Relaxed structures from a DFT study of perovskite SrTiO3; (110) film at +2% biaxial strain

They can include metastable forms, forms that only their symmetry keeps from distorting, and reference structures, such as a clean host or a free molecule. Many lattices were held, and may come from another functional. Learned potentials proposed many of the starting structures, and made any amorphous part.

A crystal, started in the perovskite structure (12 O, 4 Sr and 4 Ti atoms), loosely relaxed in PBEsol while clamped as a (110) film:
20
Lattice="3.8268 3.865 -0.0063 3.9706 -3.9706 0 0 0 -7.9412" pbc="T T T"
Ti 5.831 1.847 -6.095
Ti 1.928 1.907 -6.099
O 3.826 2.088 -6.091
O 2.038 0.019 -6.018
O 3.901 -2.083 -5.855
O 5.686 -0.032 -5.942
Sr 3.898 -0.075 -4.09
Sr 3.84 3.845 -4.097
O 1.995 1.925 -3.985
O 5.663 1.962 -3.988
O 3.898 -1.83 -2.117
O 5.937 -0.034 -2.051
Ti 1.933 1.899 -2.121
Ti 5.827 1.854 -2.131
O 1.787 0.021 -1.968
O 3.829 1.835 -1.888
Sr 3.911 -0.073 -0.123
Sr 3.826 3.843 -0.123
O 2.067 -1.992 -0.011
O 5.735 -1.956 -0.015

A crystal, started in the perovskite structure (SrTiO3), relaxed in PBEsol while clamped as a (110) film:
{"group": "Cc", "cell": {"a": 9.726, "b": 5.441, "c": 5.615, "beta": 125.26}, "sites": [["O", "4a", 0.2409, 0.2624, 0.9891], ["O", "4a", 0.4836, 0.0213, 0.9602], ["O", "4a", 0.4966, 0.48, 0.5139], ["Sr", "4a", 0.2288, 0.2486, 0.4945], ["Ti", "4a", 0.4763, 0.2496, 0.2431]]}

A crystal, started in the perovskite structure (SrTiO3), relaxed in r2SCAN+rVV10 while clamped as a (110) film:
{"group": "Cc", "cell": {"a": 9.737, "b": 5.452, "c": 5.622, "beta": 125.26}, "sites": [["O", "4a", 0.2409, 0.257, 0.9907], ["O", "4a", 0.486, 0.0165, 0.9683], ["O", "4a", 0.4935, 0.4842, 0.5077], ["Sr", "4a", 0.2294, 0.2491, 0.4924], ["Ti", "4a", 0.4765, 0.2497, 0.2417]]}

A crystal, started in the perovskite structure (SrTiO3), relaxed in LDA while clamped as a (110) film:
{"group": "Cc", "cell": {"a": 9.628, "b": 5.378, "c": 5.559, "beta": 125.26}, "sites": [["O", "4a", 0.239, 0.2545, 0.9894], ["O", "4a", 0.4863, 0.0262, 0.9614], ["O", "4a", 0.4912, 0.4747, 0.5168], ["Sr", "4a", 0.2313, 0.2494, 0.4923], ["Ti", "4a", 0.4784, 0.2494, 0.2407]]}
